Relaxed structures: amorphous SiO2/HfO2 with an oxide layer of 75% Mo and 25% Sm

Each slab has the added oxide between SiO2 below and HfO2 above. Learned potentials melted, quenched and relaxed it. DFT then relaxed only its middle, for up to 12 steps.

A slab (Hf24Mo6O117Si24Sm2), relaxed in r2SCAN:
173
Lattice="10.5 0 0 0 10.5 0 0 0 31" pbc="T T F"
O 4.976 3.59 5.494
O 7.311 4.863 5.545
O 5.118 6.359 5.554
O 6.064 8.851 5.606
O 5.819 0.955 5.695
O 8.28 0.032 5.826
O 8.697 2.614 5.8
O 0.345 1.408 5.872
O 3.318 1.573 5.972
Si 5.746 4.946 6.01
Si 4.845 2.131 6.245
O 3.46 8.271 6.209
Si 6.719 10.214 6.23
O 9.864 5.05 6.303
Si 5.002 7.804 6.283
Si 9.296 1.217 6.376
Si 8.514 4.124 6.357
Si 1.825 1.175 6.55
O 1.703 10.051 6.555
O 1.164 7.209 6.761
Si 2.095 8.552 7.035
Si 0.31 5.913 7.335
O 5.679 4.941 7.643
O 1.847 2.175 7.838
O 5.481 2.404 7.756
O 7.958 3.794 7.854
O 5.318 7.782 7.883
O 6.62 9.999 7.868
O 9.252 0.925 8.005
O 1.253 4.799 8.067
Si 6.4 3.652 8.327
O 9.771 6.56 8.36
O 2.117 8.838 8.634
Si 1.799 3.466 8.816
Si 5.643 9.071 8.817
O 8.858 8.914 9.034
O 4.357 10.012 9.135
Si 9.267 10.482 9.269
O 3.106 3.673 9.748
Si 9.488 7.512 9.658
O 0.554 3.148 9.904
O 6.316 3.598 9.896
O 0.295 10.434 9.857
Si 1.324 9.179 9.99
O 6.498 8.808 10.148
O 8.249 0.845 10.174
O 0.408 7.897 10.388
O 3.892 1.388 10.733
Si 3.922 10.303 10.707
O 8.58 6.808 10.811
O 2.499 9.585 11.018
Si 3.408 2.846 11.141
Si 0.446 2.929 11.504
Si 6.24 3.724 11.484
Si 8.213 1.309 11.713
Si 6.503 9.276 11.718
O 2.004 2.599 11.946
O 4.66 3.558 11.918
O 6.784 5.183 11.877
O 4.985 9.836 11.85
O 9.759 1.874 11.984
O 7.174 2.512 12.051
Si 7.657 6.523 12.146
O 0.175 4.333 12.335
O 7.578 10.391 12.317
O 6.77 7.864 12.437
O 2.835 0.179 13.553
O 2.539 4.739 13.592
O 8.382 6.299 13.577
Si 0.891 4.612 13.765
O 5.046 6.169 13.935
O 0.465 5.913 14.587
O 0.66 3.253 14.654
Mo 3.798 5.42 14.766
O 8.664 2.043 14.851
O 1.566 8.677 14.947
Mo 2.369 10.256 15.094
O 0.689 0.644 15.394
Hf 7.912 6.904 15.38
O 6.442 8.334 15.367
O 8.987 8.836 15.612
Mo 10.094 2.167 15.709
O 2.94 6.617 15.754
O 4.436 4.25 15.932
O 3.039 1.514 16.014
O 3.893 9.564 15.976
Hf 0.925 7.02 16.175
O 6.708 5.725 16.3
O 9.436 6.448 16.722
Mo 5.645 9.284 16.662
O 6.639 0.176 16.85
O 9.881 3.4 16.981
Mo 9.525 9.558 17.133
O 9.488 0.838 17.209
O 5.597 2.607 17.417
O 0.609 8.789 17.373
Mo 3.897 1.956 17.529
Hf 5.781 4.642 17.66
O 1.2 5.832 17.778
O 5.879 8.329 18.06
Hf 9.77 5.033 18.241
O 4.134 0.498 18.341
O 7.765 4.493 18.44
O 8.515 8.972 18.429
O 2.93 3.102 18.497
O 4.216 5.565 18.47
Hf 2.48 5.017 19.264
O 0.552 3.989 19.536
Sm 7.347 1.734 19.773
O 5.888 3.622 19.829
O 3.889 8.805 19.878
O 9.246 6.046 20.004
O 6.499 6.734 19.987
O 6.343 10.279 19.955
O 1.409 9.818 20.064
Hf 7.289 8.547 20.163
O 9.378 1.113 20.345
O 1.914 7.014 20.328
Hf 7.368 4.985 20.445
Si 2.415 8.661 20.657
O 3.424 4.661 21.014
O 3.761 1.464 21.149
O 8.514 3.482 21.073
O 9.077 8.589 21.101
Hf 10.423 3.189 21.34
Sm 4.553 6.817 21.323
Hf 10.454 10.314 21.343
Hf 10.488 6.875 21.425
Hf 4.752 10.235 21.371
Hf 4.726 3.132 21.506
O 6.224 1.638 21.861
O 6.152 8.587 21.886
O 0.895 1.556 21.959
O 0.643 5.034 21.951
O 6.08 4.984 21.986
O 0.943 8.522 22.009
O 3.336 8.762 22.078
O 4.946 3.305 23.577
O 10.197 3.301 23.576
O 4.948 6.798 23.572
O 10.196 6.803 23.572
O 4.946 10.315 23.569
O 10.194 10.313 23.568
O 2.221 3.304 23.775
O 7.472 3.3 23.766
O 2.219 6.801 23.769
O 7.47 6.796 23.773
O 2.219 10.305 23.766
O 7.468 10.3 23.769
Hf 1.103 1.553 24.061
Hf 6.353 1.551 24.058
Hf 1.105 5.05 24.064
Hf 6.353 5.047 24.063
Hf 6.359 8.549 24.059
Hf 1.106 8.553 24.056
Hf 3.69 3.302 25.163
Hf 8.937 3.298 25.159
Hf 3.691 6.801 25.155
Hf 8.941 6.797 25.157
Hf 3.69 10.305 25.153
Hf 8.941 10.302 25.155
O 10.228 1.55 25.533
O 4.979 1.553 25.531
O 4.981 5.052 25.535
O 10.229 5.052 25.532
O 4.983 8.554 25.525
O 10.233 8.554 25.525
O 2.537 1.55 25.587
O 7.786 1.551 25.584
O 7.789 5.046 25.588
O 2.54 5.054 25.59
O 7.794 8.548 25.584
O 2.544 8.553 25.578

A slab (Hf24Mo6O117Si24Sm2), relaxed in r2SCAN:
173
Lattice="10.5 0 0 0 10.5 0 0 0 31" pbc="T T F"
O 4.485 0.013 5.033
O 4.401 7.62 5.096
O 4.502 2.638 5.58
Si 3.951 9.093 5.632
O 2.312 8.982 5.673
O 3.802 5.15 5.775
Si 5.057 1.201 6.03
O 6.688 1.162 6.195
O 2.048 3.235 6.408
Si 3.596 3.694 6.424
Si 4.222 6.594 6.377
O 0.42 6.954 6.81
Si 1.615 8.083 6.883
O 10.227 4.294 7.033
O 8.996 0.065 7.082
O 5.656 6.439 7.119
O 4.698 9.013 7.096
O 8.428 6.353 7.309
O 2.917 7.122 7.291
Si 7.608 0.792 7.511
O 4.47 0.941 7.548
Si 0.862 3.185 7.508
Si 9.959 5.845 7.549
O 0.477 1.61 7.691
O 0.916 9.347 7.684
Si 10.395 0.1 7.944
O 4.059 3.789 7.971
Si 6.963 6.134 8.011
Si 5.059 10.08 8.244
O 6.933 4.547 8.302
O 8.03 2.126 8.383
O 6.671 10.283 8.41
O 1.39 3.783 8.934
Si 7.169 3.23 9.193
O 10.229 5.729 9.179
O 6.734 7.042 9.308
Si 4.294 3.153 9.425
O 10.019 0.002 9.525
O 5.769 2.497 9.473
O 4.226 9.858 9.579
O 3.349 1.931 9.862
Si 0.625 4.68 10.068
O 8.583 8.504 10.345
Si 3.68 0.522 10.578
O 7.737 3.668 10.631
O 4.242 4.313 10.565
Si 7.409 7.48 10.694
Si 9.706 9.544 10.782
O 10.384 3.594 11.041
O 2.221 0.127 11.091
O 1.512 5.581 11.119
O 0.527 8.706 11.272
O 8.05 6.18 11.401
O 6.261 8.188 11.592
O 4.791 0.534 11.733
Si 7.616 4.699 11.876
Si 1.678 9.507 12.088
O 9.221 10.4 12.079
Si 4.583 4.263 12.157
O 6.089 4.805 12.416
O 2.926 8.613 12.592
Si 10.128 3.477 12.656
Si 1.843 5.45 12.712
O 4.436 2.795 12.779
O 3.443 5.187 12.889
O 8.716 4.224 12.97
Si 6.235 8.397 13.194
O 6.963 1.91 13.315
O 10.118 2.009 13.32
O 0.879 4.297 13.319
Si 10.005 0.388 13.436
Mo 5.419 1.252 13.375
O 1.017 10.252 13.361
O 1.68 6.755 13.716
O 5.98 9.894 13.705
O 4.944 7.499 13.792
O 7.515 7.707 13.834
Mo 3.236 7.772 14.275
O 9.399 10.257 14.793
O 4.715 1.366 15.005
O 3.105 9.203 15.192
O 4.89 4.471 15.363
Sm 8.738 8.184 15.471
O 1.504 5.253 15.921
O 3.406 6.743 15.923
O 7.422 2.647 16.143
Mo 3.618 4.828 16.377
O 0.453 7.981 16.54
O 9.205 6.128 16.566
O 1.764 0.599 16.719
O 2.932 3.145 16.715
Sm 4 0.451 16.9
O 9.843 1.512 16.851
O 6.393 0.314 17.13
Mo 7.978 1.396 17.098
Mo 0.494 6.124 17.06
O 7.004 7.234 17.232
O 8.57 9.716 17.309
Hf 0.168 10.095 17.354
O 4.743 8.778 17.529
Hf 1.197 2.435 17.695
O 0.142 4.243 17.859
O 4.312 5.363 17.931
O 7.865 4.493 18.122
Hf 6.67 9.105 18.23
Mo 7.986 6.209 18.395
O 1.768 6.438 18.397
Hf 3.682 7.37 18.447
O 7.959 1.85 18.801
O 9.797 6.354 18.918
O 0.585 1.026 18.988
O 0.515 9.079 19.023
O 3.268 1.157 19.162
O 5.534 3.212 19.234
O 2.035 3.541 19.212
O 8.039 8.045 19.42
O 3.087 8.836 19.7
O 5.048 7.232 19.902
O 6 9.961 19.914
Hf 3.8 2.943 20.026
Hf 0.426 4.627 19.959
Hf 7.332 3.453 20.07
O 7.198 5.698 20.056
Hf 1.777 10.408 20.279
Hf 9.935 8.049 20.401
O 9.484 3.489 20.767
O 3.853 4.925 21.113
O 0.249 6.268 21.131
Hf 4.511 8.865 21.234
O 9.149 10.043 21.247
O 6.954 1.883 21.316
Hf 5.569 5.888 21.434
Hf 7.263 10.448 21.412
O 0.951 8.904 21.511
O 1.41 3.918 21.597
O 1.217 1.084 21.834
O 6.381 4.132 21.761
O 3.497 10.378 21.933
O 3.978 2.475 21.968
O 6.409 8.75 22.198
O 9.16 7.755 22.324
Hf 0.186 2.662 22.596
O 3.875 7.608 22.62
Hf 2.947 4.324 22.923
Hf 5.737 2.568 23.043
Hf 10.311 9.626 23.104
Hf 10.429 6.2 23.174
O 6.354 6.351 23.204
O 6.469 0.557 23.279
O 1.924 5.928 23.423
Hf 2.828 0.837 23.658
O 10.017 4.261 23.705
Hf 7.69 7.88 23.74
O 9.976 1.093 23.801
O 2.075 2.765 23.831
O 4.709 4.389 23.933
O 7.497 2.968 23.996
O 1.542 9.892 23.962
O 0.456 7.803 24.21
Hf 2.547 7.96 24.214
O 8.753 6.302 24.446
O 8.632 9.559 24.357
O 4.544 1.579 24.482
Hf 8.265 1.218 24.916
O 3.664 9.693 24.914
Hf 5.583 10.144 24.896
Hf 5.351 6.102 24.956
Hf 8.39 4.344 25.131
O 6.149 8.172 25.066
O 3.597 6.833 25.458
O 6.736 5.103 25.93
O 8.988 2.689 26.035
O 6.823 0.525 26.086

A slab (Hf24Mo6O117Si24Sm2), relaxed in r2SCAN:
173
Lattice="10.5 0 0 0 10.5 0 0 0 31" pbc="T T F"
O 0.985 2.749 5.462
O 1.237 5.369 5.589
O 4.037 5.784 5.66
O 2.121 0.061 5.836
O 10.129 0.573 5.837
O 2.299 7.861 5.814
O 9.185 4.072 6.045
O 6.572 4.59 6.148
Si 2.515 6.272 6.137
O 8.583 8.67 6.141
Si 1.067 1.28 6.171
O 7.373 2.01 6.224
Si 0.334 4.105 6.159
O 6.233 7.219 6.208
Si 5.492 5.781 6.474
Si 7.741 3.559 6.676
Si 1.964 9.177 6.711
Si 9.562 9.841 6.749
O 6.373 9.893 6.681
Si 7.108 8.425 6.84
Si 7.122 0.737 7.239
O 0.416 9.106 7.261
O 1.441 1.63 7.74
O 8.574 0.166 7.766
O 0.587 4.054 7.76
O 2.531 6.176 7.754
O 5.068 5.57 8.034
O 2.905 9.26 8.037
O 7.752 3.458 8.331
O 3.155 3.699 8.305
O 7.347 8.009 8.4
O 6.284 1.317 8.496
Si 1.657 3.068 8.476
Si 3.575 5.255 8.589
Si 6.996 2.499 9.387
Si 2.362 9.225 9.609
O 1.379 0.005 9.793
O 8.289 5.98 9.819
Si 8.039 7.599 9.775
O 1.47 2.705 10.024
O 3.401 5.634 10.135
O 9.43 8.348 10.109
O 1.502 7.969 10.18
O 8.055 1.733 10.349
O 6.101 3.441 10.359
O 3.656 9.527 10.601
Si 1.32 1.275 10.752
O 6.946 8.038 10.881
O 9.594 3.758 10.986
Si 8.995 5.266 11.114
Si 0.134 7.876 11.145
Si 9.144 2.265 11.431
O 10.416 1.304 11.518
O 10.195 6.293 11.492
O 2.595 1.113 11.776
Si 6.243 4.194 11.823
Si 3.521 5.481 11.753
O 5.135 5.319 12.009
Si 3.639 10.353 11.997
O 7.688 4.905 12.078
O 2.691 4.285 12.356
Si 6.872 8.489 12.406
O 4.941 0.652 12.524
O 3.175 6.879 12.531
O 0.246 8.729 12.479
O 7.319 10.045 12.626
O 8.374 2.049 12.866
O 5.957 3.002 12.913
O 5.351 8.361 12.862
Mo 6.7 1.248 13.178
O 3.083 9.405 13.235
O 7.779 7.484 13.287
Si 3.911 7.972 13.447
Sm 2.834 2.58 13.731
O 1.287 1.29 14.173
O 9.89 5.686 14.21
Sm 0.664 9.779 14.506
Mo 8.654 6.701 14.73
O 6.635 1.073 14.82
O 4.092 7.609 15.003
O 4.154 2.251 15.528
O 9.362 8.054 15.497
O 7.455 5.714 15.768
O 1.541 8.212 15.994
O 9.99 0.232 16.294
Mo 2.973 7.358 16.54
O 2.516 0.325 16.749
O 2.647 5.703 16.668
Mo 3.879 1.313 17.004
O 5.312 0.21 17.347
O 9.559 5.298 17.526
O 7.773 1.122 17.637
Mo 7.865 5.214 17.581
Mo 9.577 0.733 17.906
O 7.166 3.679 18.126
O 3.567 7.974 18.072
O 0.002 2.194 18.206
O 3.661 2.436 18.331
Si 6.584 0.261 18.402
O 7.177 6.529 18.492
O 7.273 9.341 18.61
O 10.007 9.851 18.95
O 6.086 1.19 19.675
O 1.745 4.213 19.986
O 8.874 4.283 19.993
O 1.745 6.942 20.028
O 8.846 1.647 20.052
O 5.18 6.771 20.117
Hf 6.863 8.008 20.099
O 5.19 9.31 20.07
O 1.933 9.439 20.055
O 1.77 1.716 20.22
O 5.284 3.833 20.198
O 8.9 7.319 20.187
Hf 3.378 3.062 20.346
Hf 7.179 3.057 20.27
Hf 0.211 8.262 20.307
Hf 0.078 3.02 20.354
Hf 3.534 8.179 20.373
Hf 5.408 0.227 21.541
O 7.27 9.655 21.469
Hf 1.876 0.286 21.572
Hf 5.305 5.451 21.608
Hf 1.766 5.613 21.569
Hf 8.838 5.71 21.552
Hf 8.819 0.427 21.652
O 10.479 9.734 21.675
O 3.783 1.7 21.839
O 0.038 4.497 21.831
O 3.477 4.462 21.843
O 7.139 4.472 21.761
O 3.612 9.689 21.896
O 7.055 1.742 22.009
O 0.013 1.794 22.049
O 0.128 7.039 22.037
O 3.494 6.983 22.041
O 7.029 6.958 21.98
O 1.821 0.603 23.687
O 5.33 0.606 23.685
O 8.831 0.606 23.681
O 1.819 5.855 23.689
O 5.329 5.86 23.685
O 8.826 5.859 23.692
O 1.824 3.127 23.887
O 5.327 3.131 23.877
O 8.825 3.133 23.879
O 1.834 8.38 23.884
O 5.333 8.383 23.876
O 8.836 8.381 23.884
Hf 0.073 2.013 24.17
Hf 3.577 2.015 24.173
Hf 7.078 2.015 24.166
Hf 0.083 7.263 24.177
Hf 3.583 7.266 24.171
Hf 7.083 7.266 24.172
Hf 1.825 4.598 25.273
Hf 5.328 4.6 25.267
Hf 8.825 4.599 25.272
Hf 1.834 9.848 25.273
Hf 5.336 9.848 25.267
Hf 8.836 9.851 25.268
O 0.077 0.637 25.642
O 3.58 0.639 25.641
O 7.087 0.639 25.636
O 0.077 5.888 25.649
O 3.575 5.89 25.639
O 7.074 5.891 25.644
O 0.071 3.446 25.699
O 7.075 3.449 25.695
O 3.579 3.45 25.698
O 0.088 8.696 25.705
O 3.589 8.698 25.699
O 7.083 8.699 25.697

A slab (Hf24Mo6O117Si24Sm2), relaxed in r2SCAN:
173
Lattice="10.5 0 0 0 10.5 0 0 0 30" pbc="T T F"
O 5.09 1.649 5.048
O 3.092 10.142 5.031
O 2.459 2.173 5.064
O 7.808 2.2 5.313
O 2.63 7.328 5.338
Si 3.602 1.123 5.533
O 10.441 2.784 5.628
O 6.095 4.151 5.575
O 2.141 4.635 5.721
O 9.418 0.23 5.792
Si 6.279 2.517 5.765
O 0.182 6.115 5.783
Si 3.26 8.761 5.881
Si 1.507 3.139 5.96
Si 9.194 1.832 6.09
Si 1.749 6.162 6.114
O 4.846 8.746 6.104
O 8.343 5.433 6.22
O 9.32 8.074 6.348
O 6.265 6.781 6.52
Si 6.777 5.261 6.565
O 7.219 9.412 6.643
Si 9.443 6.507 6.719
Si 8.832 9.543 6.744
Si 6.088 8.315 7.011
O 3.617 1.126 7.164
O 6.202 2.205 7.364
O 2.619 8.9 7.359
O 1.699 2.822 7.555
O 8.988 1.961 7.714
O 1.749 6.509 7.721
O 6.53 4.688 8.065
Si 3.077 2.262 8.191
O 9.324 9.931 8.243
O 4.138 3.494 8.291
Si 5.746 3.326 8.442
O 9.465 6.393 8.351
Si 2.61 7.685 8.433
O 5.972 8.357 8.643
O 3.969 6.852 8.747
Si 9.152 0.892 8.926
O 2.821 1.592 9.621
Si 5.175 7.409 9.681
O 2.288 8.518 9.766
O 7.895 1.055 9.937
O 10.448 1.072 9.871
Si 9.436 6.756 9.897
O 5.931 3.003 10.009
O 8.292 7.881 10.277
O 6.136 6.346 10.428
O 0.332 7.098 10.585
O 8.683 5.621 10.863
O 4.566 8.154 10.982
Si 2.881 1.315 11.208
Si 7.499 6.741 11.181
Si 3.082 8.748 11.168
Si 0.121 0.598 11.422
Si 8.063 1.652 11.449
O 8.78 3.119 11.439
O 0.426 9.538 11.523
O 3.306 10.289 11.48
Si 5.512 2.872 11.583
O 4.006 2.278 11.83
O 1.41 1.473 11.893
O 0.824 4.67 11.943
Si 0.601 7.999 11.918
O 6.614 1.778 12.143
O 9.197 0.753 12.203
O 2.201 7.894 12.26
O 5.529 4.244 12.387
Mo 9.903 4.052 12.632
O 7.491 7.16 12.739
O 10.104 7.625 13.122
O 9.07 5.316 13.727
Si 8.776 6.909 13.739
O 10.395 2.931 13.782
Sm 4.481 5.029 14.104
O 2.994 9.793 14.412
O 6.47 5.75 14.843
O 3.949 7.169 14.831
O 2.334 4.56 14.921
O 8.55 7.383 15.272
Mo 2.963 8.498 15.486
O 1.298 7.878 15.584
O 9.954 1.017 15.774
O 4.907 3.524 15.951
Mo 6.761 6.593 16.368
O 6.103 8.146 16.45
Mo 1.784 4.576 16.577
O 0.126 5.158 16.643
Sm 10.11 7.403 17.02
O 3.335 9.21 17.174
Mo 9.894 0.342 17.306
O 2.129 2.978 17.339
O 5.634 5.528 17.363
O 2.689 5.859 17.412
O 7.133 2.822 17.479
O 8.486 9.72 17.505
Mo 5.526 3.534 17.58
O 8.17 6.22 17.558
O 0.725 9.714 17.616
O 4.636 2.136 18.36
O 9.744 1.49 18.731
Hf 2.663 9.356 19.027
O 1.374 7.668 19.139
O 4.078 4.413 19.151
O 9.184 4.352 19.34
O 3.892 7.73 19.344
O 9.241 7.769 19.267
O 1.946 0.834 19.363
O 7.048 0.798 19.439
Hf 2.769 2.705 19.373
O 6.659 4.3 19.373
O 1.497 4.367 19.414
O 6.689 7.791 19.38
Hf 7.894 9.414 19.532
Hf 8.049 2.667 19.568
Hf 8.027 6.049 19.64
Hf 2.786 6.059 19.584
O 4.277 9.908 20.33
O 9.502 9.803 20.684
Hf 0.377 0.867 20.773
Hf 5.513 0.884 20.817
Hf 0.082 4.315 20.834
Hf 0.156 7.845 20.789
Hf 5.287 7.848 20.795
O 4.234 2.496 20.901
Hf 5.309 4.332 20.875
O 9.515 2.465 21.011
O 4.199 6.038 21.116
O 9.486 6.104 21.099
O 1.542 2.602 21.227
O 1.492 9.508 21.19
O 6.799 2.637 21.273
O 6.717 6.066 21.274
O 1.506 6.161 21.257
O 6.684 9.536 21.293
O 0.361 0.84 22.916
O 5.611 0.835 22.928
O 0.357 4.336 22.916
O 5.606 4.33 22.93
O 0.359 7.838 22.918
O 5.608 7.826 22.929
O 2.89 0.835 23.112
O 8.139 0.833 23.122
O 2.886 4.339 23.114
O 8.133 4.33 23.13
O 2.888 7.838 23.114
O 8.137 7.832 23.125
Hf 1.773 2.586 23.395
Hf 7.022 2.58 23.416
Hf 1.772 6.087 23.398
Hf 7.022 6.081 23.416
Hf 1.773 9.587 23.398
Hf 7.025 9.582 23.412
Hf 4.357 0.833 24.509
Hf 9.614 0.834 24.507
Hf 4.355 4.335 24.51
Hf 9.614 4.331 24.508
Hf 4.355 7.834 24.51
Hf 9.612 7.833 24.508
O 0.409 2.587 24.874
O 3.21 2.586 24.925
O 5.652 2.581 24.889
O 8.467 2.58 24.942
O 0.408 6.085 24.875
O 3.21 6.088 24.929
O 5.653 6.079 24.889
O 8.468 6.085 24.938
O 0.407 9.589 24.873
O 3.209 9.585 24.932
O 5.652 9.583 24.879
O 8.466 9.585 24.938

A slab (Hf24Mo6O117Si24Sm2), relaxed in r2SCAN:
173
Lattice="10.5 0 0 0 10.5 0 0 0 30" pbc="T T F"
O 4.387 8.602 5.003
O 2.157 7.042 5.143
O 7.006 9.18 5.168
O 1.742 9.541 5.221
O 4.971 0.527 5.413
O 9.665 8.575 5.431
Si 2.89 8.423 5.579
Si 5.517 9.542 5.72
O 10.315 5.756 5.823
O 5.868 2.868 5.858
O 2.182 4.626 5.883
O 7.888 6.806 5.927
O 10.125 0.453 5.951
O 8.047 4.34 6.027
Si 8.16 8.385 6.002
Si 0.329 9.527 6.041
Si 1.388 6 6.12
O 3.144 2.26 6.166
Si 4.702 1.822 6.325
O 0.4 2.81 6.341
Si 8.85 5.644 6.492
Si 1.938 3.24 6.646
Si 7.188 3.207 6.75
Si 9.874 1.693 6.923
O 8.286 2.009 6.905
O 3.113 8.473 7.196
O 5.635 9.435 7.333
O 8.072 8.752 7.596
O 0.643 9.047 7.579
O 1.496 6.551 7.652
O 4.987 1.571 7.917
O 8.966 5.626 8.115
Si 1.843 8.073 8.12
O 1.97 3.516 8.231
O 6.578 3.609 8.219
O 10.328 1.296 8.408
Si 6.776 9.222 8.46
O 7.161 0.174 9.002
Si 5.449 2.749 8.976
O 4.315 3.85 9.308
Si 2.776 3.535 9.635
O 9.848 3.558 9.588
Si 9.481 5.159 9.569
O 2.217 8.332 9.629
O 6.316 8.295 9.706
Si 9.868 1.956 9.843
O 0.305 6.042 9.942
O 2.861 2.019 10.29
O 5.978 2.086 10.343
Si 7.046 0.873 10.442
O 8.526 1.491 10.607
O 2.215 4.524 10.77
O 8.477 5.417 10.818
O 0.494 1.434 10.903
Si 2.664 8.361 11.17
Si 5.871 8.729 11.224
Si 1.199 5.701 11.259
O 4.254 8.557 11.323
O 6.459 10.242 11.447
Mo 2.126 1.085 11.716
O 2.064 6.985 11.782
O 1.969 9.724 11.789
O 3.976 0.826 12.338
O 0.136 5.174 12.357
Si 8.988 5.228 12.375
O 6.49 7.788 12.363
O 8.349 3.86 12.913
O 1.837 2.04 13.094
O 8.562 6.506 13.259
O 8.203 1.291 13.646
Si 7.597 7.759 13.556
O 8.367 9.143 13.633
O 0.038 0.074 14.096
Mo 4.388 0.96 14.148
Si 8.443 2.818 14.171
Si 8.957 10.489 14.34
O 5.778 0.103 14.585
O 4.433 2.621 14.758
O 9.821 2.976 14.927
O 2.395 4.274 14.947
O 6.833 7.493 14.983
O 3.059 0.239 15.071
O 4.017 7.985 15.071
O 7.184 3.188 15.178
Sm 0.953 1.639 15.317
O 4.885 5.29 15.352
Mo 5.232 6.971 15.747
O 8.696 0.032 15.956
O 0.239 5.568 16.091
Mo 3.48 3.886 16.187
O 9.556 8.004 16.675
O 2.492 2.579 16.937
Mo 7.034 3.598 16.983
O 7.242 5.289 16.974
Sm 3.05 9.553 17.169
O 1.244 0.324 17.264
O 5.269 3.038 17.28
Mo 0.196 6.764 17.261
O 3.283 5.131 17.436
O 1.875 7.453 17.377
O 8.48 2.719 17.511
O 4.951 7.309 17.455
Hf 9.178 9.802 17.752
O 3.685 0.616 18.7
Hf 1.608 1.741 18.82
O 10.001 5.968 18.77
Hf 3.374 6.646 18.92
O 7.683 9.129 18.881
O 9.966 0.72 18.958
O 10.276 8.653 19.146
O 6.883 1.043 19.197
O 6.854 3.583 19.207
O 3.338 8.573 19.227
O 0.079 3.159 19.292
Hf 5.114 2.104 19.444
O 3.219 2.995 19.437
O 6.952 6.436 19.522
Hf 8.602 2.176 19.614
Hf 8.634 7.358 19.749
O 1.91 5.697 19.997
O 4.585 5.787 20.175
O 1.663 0.664 20.471
Hf 0.028 4.69 20.647
Hf 6.905 4.918 20.733
Hf 3.469 9.879 20.749
Hf 6.881 10.08 20.733
Hf 10.479 9.957 20.776
O 5.063 0.77 20.926
Hf 3.313 4.371 20.877
O 8.646 0.711 21.054
O 8.648 3.501 21.149
O 8.882 5.914 21.094
O 5.204 3.465 21.193
O 5.232 8.807 21.237
O 8.611 8.682 21.277
O 1.638 8.824 21.328
O 1.534 3.549 21.39
O 3.401 4.667 22.915
O 6.903 4.663 22.914
O 10.4 4.666 22.913
O 3.408 9.912 22.91
O 6.902 9.915 22.913
O 10.409 9.917 22.909
O 3.404 2.139 23.101
O 6.899 2.138 23.105
O 10.401 2.141 23.107
O 3.402 7.387 23.111
O 6.906 7.385 23.102
O 10.398 7.389 23.108
Hf 1.652 3.256 23.393
Hf 5.151 3.258 23.396
Hf 8.65 3.256 23.396
Hf 1.651 8.503 23.393
Hf 5.154 8.504 23.394
Hf 8.651 8.505 23.393
Hf 3.404 0.668 24.492
Hf 6.901 0.67 24.496
Hf 10.403 0.668 24.494
Hf 3.399 5.917 24.501
Hf 6.902 5.919 24.498
Hf 10.397 5.918 24.499
O 1.656 1.814 24.917
O 5.149 1.819 24.924
O 8.649 1.818 24.923
O 1.649 4.622 24.869
O 5.148 4.625 24.87
O 8.649 4.626 24.869
O 1.645 7.064 24.923
O 5.154 7.067 24.921
O 8.648 7.07 24.928
O 1.656 9.872 24.865
O 5.155 9.875 24.867
O 8.655 9.879 24.861
